Relaxed structures from a DFT study of ClF3 adsorbed on β-Si3N4(0001) with 6.0 NH2 and 6.0 NH per nm²

They can include metastable forms and reference structures, such as a clean host or a free molecule. Learned potentials proposed many of the starting structures, and made any amorphous part.

A slab (ClF3H45N69Si45), relaxed in r2SCAN+rVV10 with the first 60 atoms held:
163
Lattice="13.1581 0 0 -6.5791 11.3953 0 0 0 30" pbc="T T F"
H 10.907 0.976 5
H 6.859 1.361 5
H 1.971 1.461 5
H 4.328 4.775 5
H 0.28 5.159 5
H 8.55 5.26 5
H -2.251 8.573 5
H 6.859 8.957 5
H 1.971 9.058 5
H 4.546 1.866 5.36
H -0.657 2.727 5.36
H 9.268 3.005 5.359
H -2.033 5.664 5.36
H 5.922 6.525 5.36
H 2.689 6.803 5.359
H 4.546 9.463 5.36
H -0.657 10.323 5.36
H -3.89 10.602 5.359
N 8.772 0 6.197
Si 10.487 0.212 6.197
Si 7.731 1.379 6.197
Si 1.52 2.207 6.197
N -0.203 2.392 6.197
N 4.609 2.426 6.197
N 8.752 2.779 6.197
N 2.193 3.798 6.197
Si 3.908 4.011 6.197
Si 1.152 5.177 6.197
Si 8.099 6.006 6.197
N -1.97 6.225 6.197
N 6.376 6.191 6.197
N 2.173 6.577 6.197
N -4.386 7.597 6.197
Si -2.672 7.809 6.197
Si 7.731 8.975 6.197
Si 1.52 9.804 6.197
N -0.203 9.989 6.197
N 4.609 10.023 6.197
N -4.406 10.375 6.197
N 4.386 0 7.649
N 10.985 1.02 7.649
N 1.97 1.372 7.649
N 6.782 1.406 7.649
Si 5.059 1.591 7.649
Si -1.152 2.42 7.649
Si 9.251 3.586 7.649
N -2.193 3.799 7.649
N 4.406 4.818 7.649
N 0.203 5.205 7.649
N 8.549 5.171 7.649
Si -1.52 5.389 7.649
Si 5.427 6.218 7.649
Si 2.672 7.384 7.649
N 4.386 7.597 7.649
N -2.173 8.617 7.649
N 1.97 8.969 7.649
N 6.782 9.003 7.649
Si 5.059 9.188 7.649
Si -1.152 10.017 7.649
Si -3.908 11.183 7.649
N 8.771 0.001 9.128
Si 10.491 0.203 9.103
Si 7.737 1.39 9.104
Si 1.502 2.204 9.105
N -0.221 2.39 9.096
N 4.619 2.414 9.099
N 8.758 2.792 9.094
N 2.192 3.796 9.125
Si 3.908 3.995 9.085
Si 1.155 5.185 9.103
Si 8.088 6.006 9.102
N -1.963 6.211 9.094
N 6.362 6.193 9.091
N 2.183 6.587 9.101
N -4.386 7.597 9.129
Si -2.665 7.797 9.103
Si 7.74 8.988 9.101
Si 1.506 9.806 9.104
N -0.221 9.988 9.097
N 4.617 10.012 9.093
N -4.398 10.392 9.097
N 4.404 4.816 10.531
Si 5.418 6.221 10.545
N 10.989 1.002 10.557
N 1.953 1.381 10.561
N 6.796 1.416 10.56
Si 5.081 1.588 10.563
Si -1.164 2.409 10.561
Si 9.241 3.597 10.559
N 10.96 3.796 10.649
N 0.212 5.202 10.553
N 8.522 5.17 10.557
Si -1.507 5.382 10.555
Si 2.666 7.405 10.557
N 4.387 7.605 10.649
N -2.174 8.601 10.557
N 1.958 8.98 10.56
N 6.794 9.013 10.554
Si 5.077 9.192 10.554
Si -1.167 10.004 10.56
Si -3.915 11.203 10.563
N 4.385 0.005 10.658
N -0.158 2.418 11.941
N 4.585 2.477 11.947
N 8.743 2.724 11.941
Si 3.864 4.01 11.944
N -2.028 6.249 11.931
N 6.408 6.218 11.941
N 2.164 6.519 11.928
N -0.162 10.002 11.942
N 4.568 10.055 11.937
N -4.414 10.323 11.94
Si 10.477 0.233 12.024
Si 7.716 1.358 12.034
Si 1.532 2.201 12.036
Si 1.124 5.164 12.032
Si 8.113 6.001 12.022
Si -2.689 7.823 12.021
Si 7.721 8.96 12.019
Si 1.531 9.809 12.023
N 2.189 3.805 12.164
N 8.762 7.592 12.177
N 2.196 11.392 12.177
H 9.498 2.686 12.626
H -0.5 3.077 12.64
H -2.436 5.616 12.618
H 6.114 6.947 12.593
H 4.201 9.415 12.637
H -3.667 10.293 12.634
H -0.5 10.681 12.626
H 4.193 1.859 12.659
H 2.522 6.893 12.796
N 10.908 1.13 13.43
N 6.733 1.251 13.438
N 2.108 1.393 13.432
N 4.476 4.86 13.422
N 0.136 5.098 13.433
N 8.655 5.172 13.43
N -2.261 8.723 13.428
N 6.712 8.873 13.423
H 5.484 4.776 13.535
H -0.565 5.819 13.525
H 4.236 5.845 13.483
N 2.056 8.975 13.456
H 1.812 0.448 13.616
H 11.88 1.34 13.601
H 8.379 4.213 13.577
H -1.289 8.946 13.579
H 6.081 9.645 13.585
H 6.048 1.948 13.69
H 1.503 8.197 13.791
H 2.246 9.594 14.232
H 7.191 0.891 14.263
H 10.424 0.882 14.28
H 2.205 1.932 14.281
H 0.671 5.007 14.289
H 8.65 5.703 14.289
H -2.711 8.43 14.284
H 7.21 8.635 14.271
F 2.596 5.747 15.031
F 4.664 2.76 15.067
Cl 3.587 4.2 15.139
F 2.771 3.632 16.623

A slab (ClF3H45N69Si45), relaxed in r2SCAN+rVV10 with the first 60 atoms held:
163
Lattice="13.1581 0 0 -6.5791 11.3953 0 0 0 30" pbc="T T F"
H 10.907 0.976 5
H 6.859 1.361 5
H 1.971 1.461 5
H 4.328 4.775 5
H 0.28 5.159 5
H 8.55 5.26 5
H -2.251 8.573 5
H 6.859 8.957 5
H 1.971 9.058 5
H 4.546 1.866 5.36
H -0.657 2.727 5.36
H 9.268 3.005 5.359
H -2.033 5.664 5.36
H 5.922 6.525 5.36
H 2.689 6.803 5.359
H 4.546 9.463 5.36
H -0.657 10.323 5.36
H -3.89 10.602 5.359
N 8.772 0 6.197
Si 10.487 0.212 6.197
Si 7.731 1.379 6.197
Si 1.52 2.207 6.197
N -0.203 2.392 6.197
N 4.609 2.426 6.197
N 8.752 2.779 6.197
N 2.193 3.798 6.197
Si 3.908 4.011 6.197
Si 1.152 5.177 6.197
Si 8.099 6.006 6.197
N -1.97 6.225 6.197
N 6.376 6.191 6.197
N 2.173 6.577 6.197
N -4.386 7.597 6.197
Si -2.672 7.809 6.197
Si 7.731 8.975 6.197
Si 1.52 9.804 6.197
N -0.203 9.989 6.197
N 4.609 10.023 6.197
N -4.406 10.375 6.197
N 4.386 0 7.649
N 10.985 1.02 7.649
N 1.97 1.372 7.649
N 6.782 1.406 7.649
Si 5.059 1.591 7.649
Si -1.152 2.42 7.649
Si 9.251 3.586 7.649
N -2.193 3.799 7.649
N 4.406 4.818 7.649
N 0.203 5.205 7.649
N 8.549 5.171 7.649
Si -1.52 5.389 7.649
Si 5.427 6.218 7.649
Si 2.672 7.384 7.649
N 4.386 7.597 7.649
N -2.173 8.617 7.649
N 1.97 8.969 7.649
N 6.782 9.003 7.649
Si 5.059 9.188 7.649
Si -1.152 10.017 7.649
Si -3.908 11.183 7.649
Si 10.491 0.197 9.101
Si 7.738 1.389 9.103
Si 1.506 2.21 9.104
N -0.22 2.389 9.093
N 4.619 2.416 9.094
N 8.757 2.792 9.094
N 2.193 3.801 9.125
Si 3.914 3.999 9.103
Si 1.161 5.19 9.101
Si 8.082 6.005 9.104
N -1.96 6.212 9.096
N 6.358 6.192 9.097
N 2.179 6.594 9.097
N -4.383 7.596 9.128
Si -2.666 7.795 9.092
Si 7.735 8.986 9.104
Si 1.506 9.802 9.104
N -0.22 9.987 9.098
N 4.616 10.007 9.097
N -4.396 10.385 9.095
N 2.191 11.392 9.127
Si -1.498 5.365 10.544
Si -3.913 11.21 10.546
N 4.386 0.007 10.632
N 10.979 0.998 10.554
N 1.954 1.385 10.558
N 6.799 1.418 10.558
Si 5.08 1.592 10.555
Si -1.169 2.396 10.552
Si 9.242 3.602 10.555
N 10.962 3.79 10.637
N 4.412 4.796 10.559
N 0.217 5.216 10.556
N 8.529 5.177 10.559
Si 5.411 6.205 10.561
Si 2.661 7.399 10.564
N -2.157 8.598 10.559
N 1.933 8.969 10.566
N 6.798 9.009 10.559
Si 5.077 9.183 10.561
Si -1.163 10.021 10.555
N 4.381 7.597 10.653
N -0.167 2.401 11.928
N 4.566 2.446 11.941
N 8.748 2.74 11.941
N -2.031 6.217 11.934
N 6.415 6.213 11.945
N 2.166 6.516 11.943
N 4.566 10.052 11.939
N -4.4 10.322 11.916
Si 10.472 0.225 12.024
Si 7.726 1.377 12.029
Si 1.524 2.202 12.035
Si 3.898 4.018 12.024
Si 1.145 5.145 12.022
Si 8.104 5.999 12.029
Si -2.719 7.77 11.951
Si 7.719 8.973 12.034
Si 1.529 9.81 12.03
N -0.186 10.029 11.971
N 8.763 0.002 12.177
N 2.196 3.789 12.173
N 8.767 7.599 12.154
H 4.19 1.798 12.632
H 9.492 2.713 12.637
H -0.521 3.042 12.635
H -2.502 5.583 12.584
H 2.925 6.467 12.623
H 6.076 6.882 12.637
H 4.186 9.421 12.642
H -0.477 10.795 12.589
H -3.872 10.611 12.729
H -1.174 9.042 13.241
N 10.902 1.126 13.431
N 6.739 1.296 13.427
N 4.326 4.921 13.431
N 0.143 5.046 13.42
N 8.702 5.225 13.446
N 2.078 8.972 13.431
N 2.02 1.403 13.464
N -1.997 8.456 13.478
N 6.761 8.888 13.454
H 11.882 1.3 13.603
H 6.034 1.991 13.611
H 5.302 5.124 13.592
H -0.585 5.724 13.566
H 1.803 8.01 13.56
H 6.111 9.636 13.642
H 8.384 4.294 13.668
H 1.634 0.532 13.792
H -1.706 7.687 14.075
H 2.341 1.958 14.241
F -2.246 10.967 14.196
H 10.431 0.838 14.277
H 7.137 0.916 14.271
H 3.864 4.635 14.282
H 0.588 4.762 14.279
H 8.724 5.827 14.261
H 7.275 8.625 14.288
H 2.05 9.493 14.296
Cl -3.133 9.501 14.772
F -3.905 7.911 15.247
F -4.181 10.485 15.878

A slab (ClF3H45N69Si45), relaxed in r2SCAN+rVV10 with the first 60 atoms held:
163
Lattice="13.1581 0 0 -6.5791 11.3953 0 0 0 30" pbc="T T F"
H 10.907 0.976 5
H 6.859 1.361 5
H 1.971 1.461 5
H 4.328 4.775 5
H 0.28 5.159 5
H 8.55 5.26 5
H -2.251 8.573 5
H 6.859 8.957 5
H 1.971 9.058 5
H 4.546 1.866 5.36
H -0.657 2.727 5.36
H 9.268 3.005 5.359
H -2.033 5.664 5.36
H 5.922 6.525 5.36
H 2.689 6.803 5.359
H 4.546 9.463 5.36
H -0.657 10.323 5.36
H -3.89 10.602 5.359
N 8.772 0 6.197
Si 10.487 0.212 6.197
Si 7.731 1.379 6.197
Si 1.52 2.207 6.197
N -0.203 2.392 6.197
N 4.609 2.426 6.197
N 8.752 2.779 6.197
N 2.193 3.798 6.197
Si 3.908 4.011 6.197
Si 1.152 5.177 6.197
Si 8.099 6.006 6.197
N -1.97 6.225 6.197
N 6.376 6.191 6.197
N 2.173 6.577 6.197
N -4.386 7.597 6.197
Si -2.672 7.809 6.197
Si 7.731 8.975 6.197
Si 1.52 9.804 6.197
N -0.203 9.989 6.197
N 4.609 10.023 6.197
N -4.406 10.375 6.197
N 4.386 0 7.649
N 10.985 1.02 7.649
N 1.97 1.372 7.649
N 6.782 1.406 7.649
Si 5.059 1.591 7.649
Si -1.152 2.42 7.649
Si 9.251 3.586 7.649
N -2.193 3.799 7.649
N 4.406 4.818 7.649
N 0.203 5.205 7.649
N 8.549 5.171 7.649
Si -1.52 5.389 7.649
Si 5.427 6.218 7.649
Si 2.672 7.384 7.649
N 4.386 7.597 7.649
N -2.173 8.617 7.649
N 1.97 8.969 7.649
N 6.782 9.003 7.649
Si 5.059 9.188 7.649
Si -1.152 10.017 7.649
Si -3.908 11.183 7.649
Si 10.497 0.195 9.103
Si 7.747 1.386 9.077
Si 1.509 2.209 9.107
N -0.219 2.382 9.092
N 4.617 2.415 9.095
N 8.756 2.791 9.093
N 2.197 3.801 9.119
Si 3.913 4.004 9.104
Si 1.163 5.189 9.101
Si 8.084 6.009 9.103
N -1.959 6.209 9.093
N 6.359 6.192 9.096
N 2.181 6.596 9.098
N -4.385 7.596 9.126
Si -2.664 7.795 9.106
Si 7.737 8.986 9.106
Si 1.505 9.8 9.106
N -0.219 9.995 9.103
N 4.619 10.006 9.099
N -4.403 10.39 9.097
N 2.194 11.393 9.133
N 6.786 1.41 10.53
Si 5.056 1.574 10.543
Si 9.254 3.614 10.544
Si -1.49 5.374 10.547
N 10.976 0.997 10.561
N 1.96 1.389 10.562
Si -1.165 2.399 10.55
N 10.966 3.79 10.632
N 4.427 4.791 10.562
N 0.226 5.204 10.552
N 8.526 5.173 10.556
Si 5.423 6.206 10.564
Si 2.666 7.402 10.565
N -2.168 8.59 10.562
N 1.957 8.985 10.569
N 6.799 9.014 10.564
Si 5.08 9.181 10.563
Si -1.178 10.001 10.557
Si -3.927 11.205 10.561
N -2.206 11.393 10.634
N 4.387 7.595 10.657
Si 7.776 1.346 11.907
N -0.168 2.403 11.923
N 8.759 2.723 11.928
N -1.999 6.23 11.921
N 6.43 6.213 11.947
N 2.167 6.521 11.942
N 4.556 10.048 11.944
N -0.165 10.059 11.934
N -4.405 10.325 11.94
Si 10.489 0.226 12.038
Si 1.52 2.205 12.049
N 4.621 2.439 11.96
Si 3.912 4.018 12.027
Si 1.154 5.141 12.022
Si 8.129 6.009 12.029
Si -2.668 7.794 12.031
Si 7.733 8.96 12.034
Si 1.515 9.796 12.041
N 8.758 0.001 12.209
N 2.216 3.784 12.151
N -4.377 7.598 12.166
H 9.525 2.651 12.6
H -0.527 3.029 12.64
H -2.374 5.604 12.63
H 2.915 6.483 12.633
H 6.101 6.897 12.629
H 4.181 9.416 12.649
H 4.257 1.815 12.68
H -3.751 10.434 12.71
H -0.714 10.114 12.787
H 6.403 2.708 13.325
N 10.896 1.138 13.438
N 6.736 1.743 13.435
N 4.352 4.896 13.439
N 0.169 5.044 13.428
N 8.707 5.195 13.432
N 6.75 8.889 13.449
N 1.863 1.45 13.529
N -2.14 8.566 13.46
N 2.04 8.979 13.455
H 11.868 1.323 13.641
H 8.468 4.238 13.632
H 5.309 5.189 13.571
H -0.491 5.775 13.641
H 1.777 8.014 13.59
H 6.102 9.65 13.594
H 1.602 0.489 13.682
H -1.2 8.415 13.791
H 5.89 1.244 13.91
H 2.667 1.679 14.095
H -2.779 8.645 14.239
H 10.377 0.906 14.273
H 3.928 4.582 14.301
H 0.609 4.668 14.256
H 8.761 5.753 14.271
H 7.283 8.721 14.295
H 2.017 9.506 14.316
F 7.71 1.812 14.483
F 4.667 1.154 14.65
Cl -2.89 10.917 15.374
F -3.759 9.47 15.863

A slab (ClF3H45N69Si45), relaxed in r2SCAN+rVV10 with the first 60 atoms held:
163
Lattice="13.1581 0 0 -6.5791 11.3953 0 0 0 30" pbc="T T F"
H 10.907 0.976 5
H 6.859 1.361 5
H 1.971 1.461 5
H 4.328 4.775 5
H 0.28 5.159 5
H 8.55 5.26 5
H -2.251 8.573 5
H 6.859 8.957 5
H 1.971 9.058 5
H 4.546 1.866 5.36
H -0.657 2.727 5.36
H 9.268 3.005 5.359
H -2.033 5.664 5.36
H 5.922 6.525 5.36
H 2.689 6.803 5.359
H 4.546 9.463 5.36
H -0.657 10.323 5.36
H -3.89 10.602 5.359
N 8.772 0 6.197
Si 10.487 0.212 6.197
Si 7.731 1.379 6.197
Si 1.52 2.207 6.197
N -0.203 2.392 6.197
N 4.609 2.426 6.197
N 8.752 2.779 6.197
N 2.193 3.798 6.197
Si 3.908 4.011 6.197
Si 1.152 5.177 6.197
Si 8.099 6.006 6.197
N -1.97 6.225 6.197
N 6.376 6.191 6.197
N 2.173 6.577 6.197
N -4.386 7.597 6.197
Si -2.672 7.809 6.197
Si 7.731 8.975 6.197
Si 1.52 9.804 6.197
N -0.203 9.989 6.197
N 4.609 10.023 6.197
N -4.406 10.375 6.197
N 4.386 0 7.649
N 10.985 1.02 7.649
N 1.97 1.372 7.649
N 6.782 1.406 7.649
Si 5.059 1.591 7.649
Si -1.152 2.42 7.649
Si 9.251 3.586 7.649
N -2.193 3.799 7.649
N 4.406 4.818 7.649
N 0.203 5.205 7.649
N 8.549 5.171 7.649
Si -1.52 5.389 7.649
Si 5.427 6.218 7.649
Si 2.672 7.384 7.649
N 4.386 7.597 7.649
N -2.173 8.617 7.649
N 1.97 8.969 7.649
N 6.782 9.003 7.649
Si 5.059 9.188 7.649
Si -1.152 10.017 7.649
Si -3.908 11.183 7.649
Si 10.498 0.197 9.104
Si 7.74 1.388 9.104
Si 1.503 2.211 9.1
N -0.223 2.386 9.098
N 4.623 2.416 9.098
N 8.756 2.795 9.097
N 2.191 3.799 9.096
Si 3.911 3.999 9.105
Si 1.158 5.19 9.095
Si 8.085 6.005 9.103
N -1.967 6.212 9.091
N 6.361 6.186 9.098
N 2.176 6.593 9.095
N 8.77 7.597 9.108
Si -2.668 7.799 9.102
Si 7.736 8.989 9.107
Si 1.507 9.801 9.109
N -0.217 9.985 9.095
N 4.622 10.008 9.101
N -4.397 10.39 9.092
N 2.196 11.393 9.107
N 1.963 1.388 10.547
N 0.198 5.176 10.528
Si -3.897 11.209 10.548
N 4.396 0.008 10.633
N 10.977 1.004 10.558
N 6.805 1.404 10.556
Si 5.085 1.593 10.567
Si -1.169 2.412 10.565
Si 9.239 3.601 10.567
N 10.955 3.794 10.645
N 4.38 4.807 10.558
N 8.546 5.188 10.556
Si -1.518 5.378 10.552
Si 5.405 6.199 10.56
Si 2.672 7.401 10.566
N 4.388 7.591 10.609
N -2.183 8.606 10.55
N 1.975 8.989 10.565
N 6.804 9.004 10.564
Si 5.082 9.169 10.567
Si -1.163 10.005 10.56
N -0.154 2.415 11.932
N 4.595 2.479 11.935
N 8.737 2.722 11.937
N 6.417 6.193 11.924
N -2.024 6.258 11.918
N 2.144 6.506 11.893
N -0.145 9.986 11.917
N 4.556 10.038 11.927
N -4.406 10.343 11.906
Si 10.473 0.22 12.039
Si 7.724 1.341 12.043
Si 1.548 2.211 12.031
Si 1.131 5.137 12.005
Si 8.111 6.018 12.036
Si -2.693 7.832 12.033
N 2.188 3.793 12.102
Si 3.889 4.04 12.071
N 8.765 7.599 12.133
Si 7.737 8.98 12.064
Si 1.552 9.79 12.083
N 2.199 11.389 12.143
H -2.382 5.637 12.645
H 4.322 1.861 12.695
H 9.436 2.748 12.679
H -0.508 3.014 12.68
H -0.57 10.45 12.714
H -3.77 10.455 12.69
H 5.877 6.245 12.785
H 4.572 9.546 12.824
H 2.444 6.719 12.876
N 2.096 1.411 13.447
N 0.16 5.105 13.426
N 8.645 5.202 13.448
N -2.251 8.695 13.447
N 10.935 1.077 13.453
N 6.755 1.27 13.455
N 4.319 4.802 13.51
H -0.548 5.827 13.475
N 1.935 9.049 13.546
H 11.917 1.291 13.558
H 8.303 4.271 13.634
N 6.968 9.126 13.555
H 1.709 0.52 13.719
H 6.16 2.038 13.722
H -1.286 8.734 13.742
H 6.34 9.884 13.783
H 1.779 8.091 13.857
H 5.202 4.737 13.99
H 3.631 5.354 14.046
H 6.655 8.318 14.077
H 2.682 9.444 14.12
H 2.199 2.019 14.249
H 0.797 5.239 14.22
H -2.866 8.567 14.238
H 10.612 0.603 14.291
H 7.196 0.845 14.259
H 8.627 5.761 14.291
F 2.316 6.394 14.449
F 4.366 9.667 14.769
Cl 4.831 7.839 15.376
F 5.361 6.221 15.837
